Relaxed point defects in C6SH4Br2 (P21/c)

Each is one defect in a periodic cell, named by the atoms that it adds and removes. Nearby atoms may have rearranged, and its site needn't be the most stable one. Unless it was free, the lattice is the bulk crystal's, which may come from another functional.

C in place of one H atom (Br24C73H47S12, charge -1), loosely relaxed in r2SCAN+rVV10:
156
Lattice="0 -11.7668 0 -12.2536 0 -0.5214 0.5947 0 -15.4606" pbc="T T T"
C -7.51 -11.148 -15.711
C -9.626 -0.585 -15.737
C -3.578 -4.462 -15.606
C -4.014 -0.622 -15.569
C -1.756 -11.403 -15.182
H -4.469 -8.861 -15.198
H -4.929 -1.07 -15.203
H -4.409 -4.931 -15.09
H -0.631 -6.896 -14.984
H -0.593 -2.907 -15.006
C -2.567 -7.874 -14.931
C -2.5 -3.929 -14.889
C -9.614 -8.365 -14.8
C -2.986 -0.229 -14.745
C -9.628 -4.601 -14.573
C -7.475 -7.395 -14.511
C -7.502 -3.567 -14.444
C -9.518 -0.728 -14.363
C -7.466 -11.315 -14.335
Br -11.196 -9.183 -14.13
C -1.141 -11.146 -13.917
C -8.606 -7.962 -13.935
C -8.564 -4.179 -13.791
H -0.147 -11.482 -13.662
Br -11.14 -5.339 -13.688
C -8.455 -0.225 -13.631
Br -6.092 -6.793 -13.359
Br -6.064 -2.933 -13.386
Br -10.883 -1.635 -13.395
Br -6.019 -10.602 -13.348
S -2.705 -7.948 -13.185
S -2.523 -4.067 -13.14
S -2.537 -0.2 -13.056
H -8.692 -8.081 -12.861
H -1.383 -8.023 -12.945
H -1.501 -3.226 -12.917
H -8.561 -4.298 -12.714
H -8.389 -0.355 -12.559
H -2.748 -6.094 -11.066
H -2.775 -10.028 -11.042
H -2.769 -2.119 -11.011
H -10.073 -9.642 -10.872
H -10.029 -5.598 -10.873
H -9.982 -1.664 -10.735
S -8.824 -10.062 -10.604
S -8.844 -6.176 -10.613
S -8.819 -2.277 -10.471
Br -5.274 -8.682 -10.256
Br -5.266 -4.765 -10.319
Br -5.301 -0.848 -10.259
Br -0.235 -11.19 -10.14
Br -0.211 -7.249 -10.12
Br -0.233 -3.312 -10.066
C -2.759 -9.934 -9.96
C -2.753 -6.012 -9.986
C -2.777 -2.074 -9.929
C -3.808 -9.352 -9.258
C -3.812 -5.425 -9.303
C -1.698 -10.411 -9.203
C -1.699 -6.482 -9.216
C -1.723 -2.543 -9.161
C -3.842 -1.502 -9.241
C -8.907 -9.891 -8.862
C -8.895 -5.98 -8.874
H -10.86 -8.948 -8.77
H -10.846 -5.04 -8.763
H -6.953 -6.913 -8.656
C -8.871 -2.066 -8.735
H -6.968 -10.824 -8.626
H -10.816 -1.112 -8.646
H -6.938 -3.011 -8.502
C -10.005 -9.313 -8.212
C -9.982 -5.397 -8.213
C -7.81 -10.357 -8.126
C -7.79 -6.443 -8.149
C -9.959 -1.472 -8.086
C -7.776 -2.536 -8.002
C -3.828 -9.249 -7.877
C -3.842 -5.308 -7.923
C -3.873 -1.395 -7.861
C -1.657 -10.334 -7.818
C -1.669 -6.395 -7.833
C -1.693 -2.46 -7.778
H -4.666 -8.786 -7.367
H -4.682 -4.836 -7.425
H -4.718 -0.934 -7.361
H -0.81 -10.73 -7.267
H -0.828 -6.784 -7.27
C -2.741 -9.752 -7.151
C -2.76 -5.803 -7.186
H -0.846 -2.844 -7.218
C -2.784 -1.877 -7.124
C -9.964 -9.211 -6.829
C -7.789 -6.299 -6.772
C -9.92 -5.278 -6.833
C -7.83 -10.229 -6.747
C -9.908 -1.349 -6.706
C -7.788 -2.391 -6.626
C -8.895 -9.653 -6.064
C -8.838 -5.706 -6.078
Br -11.449 -8.463 -5.901
Br -11.405 -4.523 -5.907
C -8.837 -1.787 -5.941
Br -6.308 -6.936 -5.779
Br -11.4 -0.589 -5.797
Br -6.376 -10.872 -5.724
Br -6.323 -3.044 -5.624
S -2.821 -9.616 -5.404
S -2.84 -5.641 -5.442
S -2.85 -1.707 -5.382
H -1.663 -6.229 -5.168
H -1.655 -10.222 -5.131
H -1.673 -2.298 -5.121
H -8.886 -9.563 -4.984
H -8.809 -5.585 -5.002
H -8.818 -1.663 -4.865
H -3.056 -7.674 -3.353
H -10.028 -7.83 -3.318
H -3.117 -3.719 -3.31
H -3.057 -11.578 -3.056
H -10.314 -4.091 -3.116
S -8.777 -7.46 -2.988
H -10.486 -0.112 -2.875
S -9.096 -3.592 -2.844
S -9.23 -11.436 -2.689
Br -5.697 -1.055 -2.71
Br -5.586 -8.976 -2.647
Br -5.602 -5.052 -2.544
Br -0.534 -6.52 -2.394
Br -0.568 -2.531 -2.403
C -3.08 -7.728 -2.272
C -3.106 -3.783 -2.229
C -3.194 -11.677 -1.986
Br -0.595 -10.532 -1.864
C -4.164 -8.287 -1.608
C -2.045 -7.254 -1.481
C -4.152 -4.368 -1.527
C -2.054 -3.28 -1.478
C -4.375 -0.455 -1.476
H -10.927 -8.568 -1.351
C -8.966 -7.658 -1.256
C -2.202 -11.262 -1.101
H -11.105 -4.797 -1.063
C -9.157 -3.841 -1.111
C -9.2 -11.669 -0.951
H -7.316 -10.613 -0.77
H -7.029 -6.784 -0.828
H -7.23 -2.895 -0.84
H -11.072 -0.99 -0.813
C -10.119 -8.225 -0.715
C -10.253 -4.45 -0.489
C -7.924 -7.24 -0.421
C -8.067 -3.39 -0.358
C -4.225 -8.377 -0.227
C -2.052 -7.295 -0.099
C -2.022 -3.328 -0.095

C in place of one S atom (Br24C73H48S11, charge -2), loosely relaxed in r2SCAN+rVV10:
156
Lattice="0 -11.7668 0 -12.2536 0 -0.5214 0.5947 0 -15.4606" pbc="T T T"
C -3.533 -8.462 -15.581
C -3.529 -0.568 -15.633
C -1.394 -7.326 -15.519
C -3.493 -4.648 -15.519
C -1.345 -3.537 -15.415
H -0.492 -10.847 -15.056
H -4.368 -8.919 -15.063
H -4.366 -1.044 -15.135
H -0.574 -6.89 -14.959
H -4.307 -5.173 -15.035
C -2.479 -7.904 -14.848
H -0.503 -3.167 -14.842
C -2.447 -0.039 -14.831
C -2.405 -4.19 -14.743
C -7.489 -11.38 -14.464
C -9.712 -8.42 -14.534
C -7.551 -7.451 -14.46
C -9.57 -4.487 -14.518
C -9.658 -0.559 -14.545
C -7.405 -3.523 -14.426
C -8.635 -7.986 -13.775
C -8.491 -4.068 -13.752
C -8.574 -0.149 -13.781
Br -11.193 -1.266 -13.668
Br -11.232 -9.105 -13.623
Br -11.131 -5.137 -13.641
Br -5.993 -10.77 -13.465
Br -6.062 -6.832 -13.463
C -2.469 -0.054 -13.451
Br -5.909 -2.952 -13.416
S -2.555 -7.854 -13.093
H -2.42 -6.399 -13.045
S -2.354 -4.426 -13.023
H -1.626 -11.441 -12.88
H -3.283 -0.526 -12.91
H -8.635 -8.056 -12.695
H -8.486 -4.165 -12.674
H -8.568 -0.24 -12.702
H -2.758 -10.078 -11.093
H -2.623 -2.257 -11.062
H -2.775 -6.111 -10.959
H -9.985 -9.587 -10.901
H -9.957 -1.706 -10.874
H -10.027 -5.644 -10.808
S -8.764 -10.08 -10.63
S -8.74 -2.206 -10.592
S -8.811 -6.152 -10.545
Br -5.287 -8.76 -10.353
Br -5.184 -0.928 -10.395
Br -5.31 -4.843 -10.247
Br -0.205 -11.179 -10.125
C -2.762 -9.982 -10.011
Br -0.223 -7.228 -10.002
Br -0.103 -3.342 -10.024
C -2.666 -2.153 -9.982
C -2.779 -6.034 -9.88
C -3.826 -9.4 -9.33
C -3.752 -1.577 -9.332
C -1.704 -10.426 -9.229
C -3.854 -5.464 -9.208
C -1.628 -2.594 -9.171
C -1.719 -6.475 -9.101
C -8.852 -9.93 -8.886
H -10.796 -8.971 -8.802
C -8.883 -5.997 -8.8
C -8.844 -2.059 -8.847
H -10.793 -1.11 -8.767
H -10.823 -5.031 -8.703
H -6.921 -10.878 -8.644
H -6.959 -6.961 -8.569
H -6.908 -2.997 -8.601
C -9.95 -9.351 -8.24
C -9.948 -1.489 -8.203
C -7.766 -10.414 -8.145
C -7.797 -6.489 -8.065
C -9.973 -5.411 -8.147
C -7.759 -2.543 -8.104
C -3.858 -9.269 -7.952
C -3.824 -1.445 -7.954
C -1.677 -10.322 -7.846
C -3.893 -5.335 -7.83
C -1.641 -2.486 -7.788
C -1.701 -6.371 -7.718
H -4.707 -8.807 -7.459
H -4.687 -0.98 -7.488
H -0.827 -10.69 -7.281
H -4.745 -4.877 -7.34
C -2.774 -9.738 -7.202
H -0.851 -6.734 -7.152
H -0.804 -2.847 -7.2
C -2.756 -1.905 -7.175
C -2.804 -5.795 -7.081
C -9.925 -9.265 -6.857
C -7.797 -10.301 -6.765
C -9.938 -5.323 -6.764
C -9.929 -1.413 -6.819
C -7.817 -6.372 -6.685
C -7.8 -2.442 -6.724
C -8.865 -9.722 -6.087
C -8.876 -5.784 -6.001
C -8.872 -1.873 -6.046
Br -11.418 -8.512 -5.945
Br -11.417 -0.661 -5.899
Br -11.424 -4.566 -5.839
Br -6.35 -10.952 -5.728
Br -6.369 -7.037 -5.659
Br -6.355 -3.095 -5.688
S -2.864 -9.543 -5.462
S -2.89 -1.685 -5.438
S -2.893 -5.6 -5.342
H -1.739 -10.221 -5.152
H -1.709 -2.239 -5.109
H -8.866 -9.64 -5.006
H -1.726 -6.2 -5.048
H -8.878 -1.791 -4.964
H -8.868 -5.696 -4.921
H -3.064 -11.61 -3.363
H -3.043 -7.768 -3.285
H -3.08 -3.659 -3.179
H -10.384 -8.103 -3.103
H -10.271 -4.006 -3.067
H -10.387 -0.014 -3.09
S -9.08 -11.58 -2.869
S -9.135 -7.681 -2.859
S -8.982 -3.719 -2.836
Br -0.493 -10.467 -2.46
Br -5.559 -9.076 -2.51
Br -5.55 -5.104 -2.469
Br -5.566 -1.189 -2.549
Br -0.514 -6.54 -2.387
C -3.038 -11.699 -2.288
C -3.04 -7.821 -2.204
Br -0.492 -2.602 -2.23
C -3.052 -3.817 -2.109
C -1.993 -11.222 -1.493
C -4.089 -8.402 -1.503
C -4.082 -0.489 -1.536
C -2.002 -7.307 -1.441
C -4.083 -4.452 -1.427
C -1.99 -3.387 -1.326
C -9.161 -11.701 -1.117
C -9.217 -7.808 -1.11
C -9.067 -3.843 -1.085
H -11.195 -8.693 -1.014
H -11.04 -4.731 -1.005
H -11.157 -0.776 -1.022
H -7.177 -10.864 -0.883
H -7.251 -6.931 -0.885
H -7.108 -2.955 -0.841
C -10.332 -8.343 -0.457
C -10.282 -0.458 -0.466
C -8.048 -11.275 -0.384
C -8.113 -7.355 -0.381
C -10.179 -4.389 -0.44
C -7.966 -3.397 -0.346
C -1.939 -11.255 -0.128

C in place of one S atom (Br24C73H48S11, charge -1, atomic moments summing to 0.5 μB), loosely relaxed in r2SCAN+rVV10:
156
Lattice="0 -11.7668 0 -12.2536 0 -0.5214 0.5947 0 -15.4606" pbc="T T T"
C -3.556 -8.448 -15.623
C -3.488 -4.686 -15.551
C -3.539 -0.58 -15.607
C -1.396 -7.343 -15.543
C -1.331 -3.583 -15.449
H -4.408 -8.884 -15.115
H -4.304 -5.204 -15.06
H -4.37 -1.047 -15.089
H -0.52 -10.833 -15.002
H -0.577 -6.917 -14.974
C -2.501 -7.899 -14.873
H -0.473 -3.241 -14.882
C -2.452 -0.052 -14.854
C -2.385 -4.248 -14.792
C -9.707 -8.405 -14.555
C -7.548 -7.435 -14.467
C -9.569 -4.499 -14.542
C -9.643 -0.59 -14.529
C -7.509 -11.338 -14.441
C -7.411 -3.531 -14.435
C -8.635 -7.972 -13.787
C -8.497 -4.081 -13.766
C -8.577 -0.144 -13.762
Br -11.114 -5.172 -13.67
Br -11.233 -9.081 -13.647
Br -11.136 -1.349 -13.626
Br -6.066 -6.831 -13.461
C -2.473 -0.064 -13.452
Br -6.058 -10.668 -13.424
Br -5.938 -2.932 -13.406
S -2.595 -7.831 -13.129
H -2.445 -6.221 -13.087
S -2.323 -4.523 -13.069
H -1.654 -11.402 -12.885
H -3.324 -0.466 -12.912
H -8.641 -8.039 -12.706
H -8.503 -4.176 -12.687
H -8.572 -0.231 -12.682
H -2.754 -9.966 -11.08
H -2.783 -6.108 -10.955
H -2.634 -2.308 -11.042
H -9.989 -9.515 -10.894
H -9.941 -1.706 -10.856
H -10.037 -5.632 -10.799
S -8.793 -10.066 -10.626
S -8.727 -2.211 -10.574
S -8.826 -6.155 -10.538
Br -5.163 -0.912 -10.378
Br -5.299 -8.709 -10.308
Br -5.313 -4.823 -10.233
Br -0.217 -11.154 -10.139
C -2.765 -9.926 -9.997
Br -0.229 -7.22 -10.004
Br -0.096 -3.352 -10.016
C -2.662 -2.174 -9.966
C -2.786 -6.027 -9.876
C -3.832 -9.363 -9.305
C -3.738 -1.578 -9.319
C -1.71 -10.399 -9.231
C -3.858 -5.458 -9.199
C -1.62 -2.609 -9.16
C -1.726 -6.474 -9.102
C -8.869 -9.919 -8.883
H -10.813 -8.961 -8.787
C -8.893 -5.997 -8.794
C -8.83 -2.061 -8.832
H -10.781 -1.113 -8.759
H -6.936 -10.868 -8.654
H -10.835 -5.036 -8.693
H -6.965 -6.955 -8.567
H -6.895 -2.998 -8.58
C -9.965 -9.344 -8.229
C -9.937 -1.49 -8.192
C -7.78 -10.407 -8.15
C -7.803 -6.485 -8.062
C -9.983 -5.413 -8.138
C -7.746 -2.541 -8.086
C -3.863 -9.265 -7.923
C -3.807 -1.44 -7.941
C -1.682 -10.327 -7.846
C -3.897 -5.34 -7.82
C -1.627 -2.496 -7.778
C -1.706 -6.383 -7.718
H -4.663 -0.964 -7.475
H -4.708 -8.809 -7.418
H -0.836 -10.714 -7.289
H -4.749 -4.886 -7.325
C -2.774 -9.751 -7.19
H -0.859 -6.754 -7.152
H -0.792 -2.858 -7.188
C -2.742 -1.913 -7.166
C -2.809 -5.81 -7.075
C -7.806 -10.297 -6.769
C -9.932 -9.262 -6.846
C -9.942 -5.323 -6.756
C -9.918 -1.411 -6.808
C -7.822 -6.367 -6.682
C -7.79 -2.435 -6.706
C -8.869 -9.72 -6.083
C -8.877 -5.78 -5.994
C -8.863 -1.866 -6.03
Br -11.425 -8.514 -5.933
Br -11.418 -0.663 -5.905
Br -6.346 -10.951 -5.752
Br -11.429 -4.565 -5.837
Br -6.365 -7.032 -5.668
Br -6.336 -3.081 -5.678
S -2.847 -9.591 -5.445
S -2.865 -1.723 -5.427
S -2.898 -5.644 -5.333
H -1.675 -10.191 -5.177
H -1.693 -2.303 -5.116
H -8.862 -9.636 -5.002
H -1.707 -6.196 -5.048
H -8.867 -5.693 -4.914
H -8.87 -1.784 -4.95
H -3.064 -11.626 -3.305
H -3.029 -7.762 -3.317
H -3.093 -3.687 -3.207
H -10.357 -8.079 -3.129
H -10.228 -4.076 -3.102
H -10.323 -0.225 -3.097
S -9.11 -7.654 -2.87
S -9.081 -11.549 -2.843
S -8.967 -3.692 -2.843
Br -5.553 -9.074 -2.569
Br -5.556 -5.108 -2.495
Br -5.559 -1.193 -2.535
Br -0.501 -10.471 -2.421
Br -0.503 -6.548 -2.388
Br -0.523 -2.605 -2.287
C -3.049 -11.695 -2.225
C -3.035 -7.819 -2.236
C -3.06 -3.837 -2.136
C -1.985 -11.206 -1.471
C -4.097 -8.388 -1.544
C -1.997 -7.317 -1.465
C -4.091 -4.48 -1.458
C -4.108 -0.501 -1.52
C -1.994 -3.41 -1.358
C -9.164 -11.697 -1.099
C -9.203 -7.791 -1.124
C -9.059 -3.849 -1.099
H -11.184 -8.673 -1.039
H -11.032 -4.744 -1.036
H -11.118 -0.868 -1.011
H -7.226 -10.763 -0.859
H -7.239 -6.911 -0.888
H -7.097 -2.968 -0.84
C -10.322 -8.328 -0.479
C -10.175 -4.401 -0.465
C -10.267 -0.497 -0.452
C -8.072 -11.224 -0.361
C -8.102 -7.338 -0.388
C -7.962 -3.403 -0.353
C -1.951 -11.243 -0.097

C in place of one S atom (Br24C73H48S11, charge +1, atomic moments summing to 0.5 μB), loosely relaxed in r2SCAN+rVV10:
156
Lattice="0 -11.7668 0 -12.2536 0 -0.5214 0.5947 0 -15.4606" pbc="T T T"
C -7.542 -3.375 -15.767
C -9.628 -0.473 -15.833
C -1.428 -11.551 -15.455
C -3.505 -4.182 -15.528
H -4.417 -1.44 -15.218
H -4.448 -8.787 -15.14
H -0.413 -2.732 -15.092
H -0.53 -6.966 -15.033
H -4.408 -4.414 -14.973
H -0.552 -11.289 -14.869
C -2.499 -7.87 -14.924
C -2.406 -3.581 -14.919
C -2.466 -0.552 -14.877
C -9.76 -4.499 -14.556
C -7.425 -11.258 -14.455
C -9.636 -8.402 -14.518
C -9.545 -0.535 -14.453
C -7.52 -7.346 -14.448
C -7.647 -3.45 -14.389
C -8.58 -7.922 -13.756
Br -11.3 -5.228 -13.685
C -8.742 -4.014 -13.747
C -8.464 -0.06 -13.727
Br -11.119 -9.183 -13.607
C -2.236 -1.146 -13.603
Br -5.93 -10.602 -13.49
Br -10.983 -1.316 -13.473
Br -6.063 -6.65 -13.446
S -2.707 -2.837 -13.326
Br -6.261 -2.746 -13.303
S -2.6 -7.923 -13.171
H -1.289 -7.712 -12.935
H -1.503 -0.772 -12.894
H -8.576 -7.991 -12.675
H -8.798 -4.059 -12.666
H -1.624 -3.194 -12.555
H -8.422 -0.132 -12.647
H -2.798 -9.917 -11.077
H -2.719 -6.002 -11.074
H -2.957 -1.871 -11.014
H -9.96 -5.603 -10.879
H -10.027 -9.491 -10.81
H -9.988 -1.465 -10.725
S -8.719 -6.054 -10.62
S -8.802 -9.981 -10.548
S -8.874 -2.176 -10.497
Br -5.31 -8.616 -10.29
Br -5.226 -4.67 -10.341
Br -0.39 -3.169 -10.3
Br -0.258 -11.108 -10.197
Br -0.184 -7.179 -10.138
Br -5.437 -0.725 -10.13
C -2.794 -9.871 -9.995
C -2.726 -5.94 -9.992
C -2.898 -1.901 -9.937
C -1.731 -10.36 -9.25
C -3.854 -9.308 -9.293
C -3.797 -5.374 -9.31
C -1.814 -2.432 -9.261
C -1.68 -6.435 -9.227
C -3.942 -1.387 -9.181
C -8.832 -5.945 -8.873
C -8.894 -9.849 -8.802
H -10.792 -5.02 -8.793
C -8.907 -2.038 -8.751
H -10.855 -8.924 -8.709
H -6.945 -10.758 -8.565
H -6.886 -6.864 -8.628
H -10.84 -1.061 -8.635
H -6.981 -3.006 -8.546
C -9.947 -5.398 -8.228
C -7.802 -10.323 -8.066
C -10.004 -9.3 -8.15
C -7.744 -6.425 -8.131
C -9.991 -1.455 -8.086
C -7.817 -2.542 -8.033
C -1.694 -10.319 -7.865
C -3.876 -9.243 -7.909
C -3.85 -5.31 -7.927
C -1.729 -2.443 -7.879
C -1.673 -6.395 -7.843
C -3.915 -1.37 -7.797
H -4.715 -8.792 -7.391
H -4.698 -4.858 -7.424
H -0.867 -2.875 -7.381
H -0.847 -10.721 -7.318
H -0.839 -6.801 -7.281
C -2.788 -9.759 -7.193
C -2.778 -5.832 -7.191
H -4.738 -0.95 -7.228
C -2.793 -1.899 -7.144
C -9.982 -9.234 -6.766
C -9.939 -5.342 -6.843
C -7.842 -10.239 -6.685
C -7.796 -6.344 -6.749
C -7.829 -2.442 -6.651
C -9.946 -1.385 -6.703
C -8.882 -5.802 -6.073
C -8.92 -9.691 -6
C -8.882 -1.861 -5.953
Br -11.485 -8.501 -5.852
Br -11.449 -4.608 -5.943
Br -11.435 -0.634 -5.783
Br -6.381 -10.897 -5.671
Br -6.34 -6.991 -5.723
Br -6.356 -3.112 -5.661
S -2.86 -9.677 -5.443
S -2.876 -5.763 -5.442
S -2.794 -1.86 -5.391
H -1.626 -10.16 -5.213
H -1.673 -6.312 -5.199
H -1.572 -2.397 -5.235
H -8.896 -5.748 -4.991
H -8.926 -9.628 -4.919
H -8.867 -1.787 -4.872
H -3.052 -7.726 -3.35
H -2.89 -4.103 -3.254
H -3.199 -11.389 -3.202
H -10.108 -4.442 -3.154
H -10.263 -8.228 -3.107
H -10.341 -0.34 -3.024
S -9.147 -11.528 -2.815
S -9.084 -7.639 -2.848
S -8.987 -3.78 -2.826
Br -5.6 -8.953 -2.584
Br -5.669 -1.1 -2.616
Br -0.358 -2.767 -2.509
Br -0.479 -6.602 -2.431
Br -5.498 -5.087 -2.372
C -3.061 -7.766 -2.267
Br -0.609 -10.433 -2.202
C -2.904 -3.996 -2.174
C -3.171 -11.616 -2.141
C -4.143 -8.295 -1.573
C -1.994 -7.301 -1.511
C -1.824 -3.424 -1.504
C -4.217 -0.546 -1.534
C -4.018 -4.396 -1.444
C -2.09 -11.251 -1.344
C -9.155 -11.66 -1.068
C -9.168 -7.763 -1.101
H -11.115 -4.867 -1.076
C -9.177 -3.892 -1.088
H -11.107 -8.729 -0.994
H -7.224 -10.695 -0.912
H -7.239 -6.807 -0.874
H -11.081 -0.873 -0.901
H -7.273 -2.915 -0.776
C -10.307 -4.457 -0.48
C -8.044 -11.16 -0.376
C -10.262 -8.335 -0.441
C -8.085 -7.261 -0.37
C -4.186 -8.358 -0.189
C -4.185 -0.89 -0.197
C -1.979 -7.34 -0.126
C -1.832 -3.228 -0.133

C in place of one Br atom (Br23C73H48S12, charge +1), loosely relaxed in r2SCAN+rVV10:
156
Lattice="0 -11.7668 0 -12.2536 0 -0.5214 0.5947 0 -15.4606" pbc="T T T"
C -9.686 -8.373 -15.871
C -7.534 -7.245 -15.791
C -9.812 -0.494 -15.827
C -3.726 -8.414 -15.592
C -3.546 -4.512 -15.562
C -1.245 -10.914 -15.52
C -1.44 -7.458 -15.527
C -1.364 -3.438 -15.473
H -4.226 -0.826 -15.337
H -4.639 -8.685 -15.071
H -4.395 -4.968 -15.061
C -2.3 -11.639 -14.997
H -0.644 -6.992 -14.954
H -0.453 -10.511 -14.898
C -2.594 -7.978 -14.863
H -0.517 -3.058 -14.912
C -2.458 -4.028 -14.825
C -7.557 -11.341 -14.511
C -9.66 -8.45 -14.488
C -9.61 -4.503 -14.533
C -9.672 -0.629 -14.456
C -7.566 -7.357 -14.409
C -7.496 -3.45 -14.444
C -8.553 -4.044 -13.761
C -8.557 -0.183 -13.761
C -8.611 -7.962 -13.722
Br -6.043 -10.691 -13.569
Br -11.146 -9.202 -13.562
Br -11.093 -5.285 -13.626
Br -11.092 -1.419 -13.47
Br -6.132 -6.67 -13.371
Br -6.039 -2.79 -13.431
S -2.484 -0.215 -13.303
S -2.701 -8.026 -13.158
S -2.539 -4.185 -13.083
H -1.251 -11.594 -12.922
H -1.471 -7.539 -12.89
H -1.299 -3.737 -12.817
H -8.548 -4.141 -12.682
H -8.469 -0.302 -12.688
H -8.611 -8.044 -12.642
H -2.809 -10.072 -11.112
H -2.833 -6.055 -11.002
H -2.759 -2.181 -11.038
H -9.981 -9.601 -10.903
H -10.011 -5.574 -10.785
H -9.918 -1.673 -10.794
S -8.764 -10.105 -10.637
S -8.833 -6.168 -10.535
S -8.743 -2.26 -10.513
Br -5.3 -8.702 -10.362
Br -5.27 -0.871 -10.291
Br -0.237 -11.181 -10.184
Br -5.329 -4.761 -10.216
Br -0.27 -7.219 -10.139
Br -0.197 -3.317 -10.105
C -2.789 -9.959 -10.036
C -2.749 -2.095 -9.958
C -2.812 -5.996 -9.922
C -1.723 -10.413 -9.274
C -3.842 -9.364 -9.35
C -3.812 -1.521 -9.27
C -1.737 -6.465 -9.184
C -3.864 -5.424 -9.216
C -1.688 -2.56 -9.196
C -8.846 -9.927 -8.897
H -10.805 -8.997 -8.823
C -8.884 -5.996 -8.792
C -8.834 -2.071 -8.774
H -10.833 -5.049 -8.684
H -10.793 -1.139 -8.722
H -6.9 -10.843 -8.646
H -6.945 -6.938 -8.578
H -6.896 -2.995 -8.501
C -9.953 -9.357 -8.257
C -7.751 -10.385 -8.153
C -7.783 -6.473 -8.069
C -9.975 -5.417 -8.132
C -9.945 -1.495 -8.147
C -3.864 -9.241 -7.971
C -7.75 -2.533 -8.018
C -1.682 -10.317 -7.893
C -3.843 -1.418 -7.888
C -1.683 -6.397 -7.801
C -3.869 -5.326 -7.834
C -1.656 -2.483 -7.813
H -4.702 -8.771 -7.467
H -4.688 -0.961 -7.384
H -0.831 -10.694 -7.336
H -0.827 -6.788 -7.261
H -4.7 -4.864 -7.313
H -0.807 -2.864 -7.256
C -2.776 -9.735 -7.242
C -2.753 -1.911 -7.16
C -2.769 -5.825 -7.126
C -9.927 -9.258 -6.875
C -7.786 -10.257 -6.775
C -9.923 -5.322 -6.751
C -9.927 -1.385 -6.766
C -7.795 -6.344 -6.691
C -7.797 -2.395 -6.641
C -8.86 -9.69 -6.101
Br -11.431 -8.528 -5.962
C -8.849 -5.765 -5.993
C -8.871 -1.813 -5.975
Br -11.456 -0.646 -5.9
Br -11.414 -4.573 -5.83
Br -6.328 -10.885 -5.743
Br -6.317 -6.983 -5.692
Br -6.338 -3.024 -5.606
S -2.854 -9.609 -5.496
S -2.808 -5.702 -5.375
S -2.818 -1.786 -5.412
H -1.673 -10.2 -5.25
H -1.592 -6.231 -5.161
H -1.634 -2.375 -5.173
H -8.859 -9.6 -5.023
H -8.829 -5.668 -4.916
H -8.877 -1.702 -4.898
H -2.617 -11.7 -3.323
H -3.119 -7.842 -3.233
H -3.059 -3.725 -3.245
H -9.987 -8.588 -3.097
H -10.253 -4.201 -3.122
H -10.548 -0.413 -3.035
S -9.474 -11.407 -2.823
S -9.143 -7.593 -2.818
S -9.055 -3.659 -2.844
Br -5.386 -0.907 -2.722
Br -5.712 -8.918 -2.546
Br -5.559 -5.06 -2.51
C -2.945 -11.19 -2.416
Br -0.508 -6.855 -2.355
C -2.461 -9.722 -2.306
Br -0.529 -2.551 -2.321
C -2.971 -8.274 -2.238
C -3.053 -3.812 -2.165
C -4.038 -0.072 -1.698
C -4.25 -8.468 -1.493
C -4.113 -4.397 -1.482
C -1.99 -10.576 -1.415
C -1.975 -7.531 -1.416
C -1.996 -3.347 -1.396
C -9.371 -11.658 -1.086
C -9.201 -7.767 -1.064
C -9.146 -3.816 -1.101
H -7.425 -10.717 -0.98
H -11.113 -8.775 -0.978
H -11.082 -4.791 -1.019
H -7.223 -2.85 -0.86
H -11.3 -0.852 -0.868
H -7.298 -6.759 -0.83
C -10.238 -4.408 -0.455
C -8.227 -11.193 -0.427
C -8.063 -3.325 -0.362
C -4.011 -0.279 -0.352
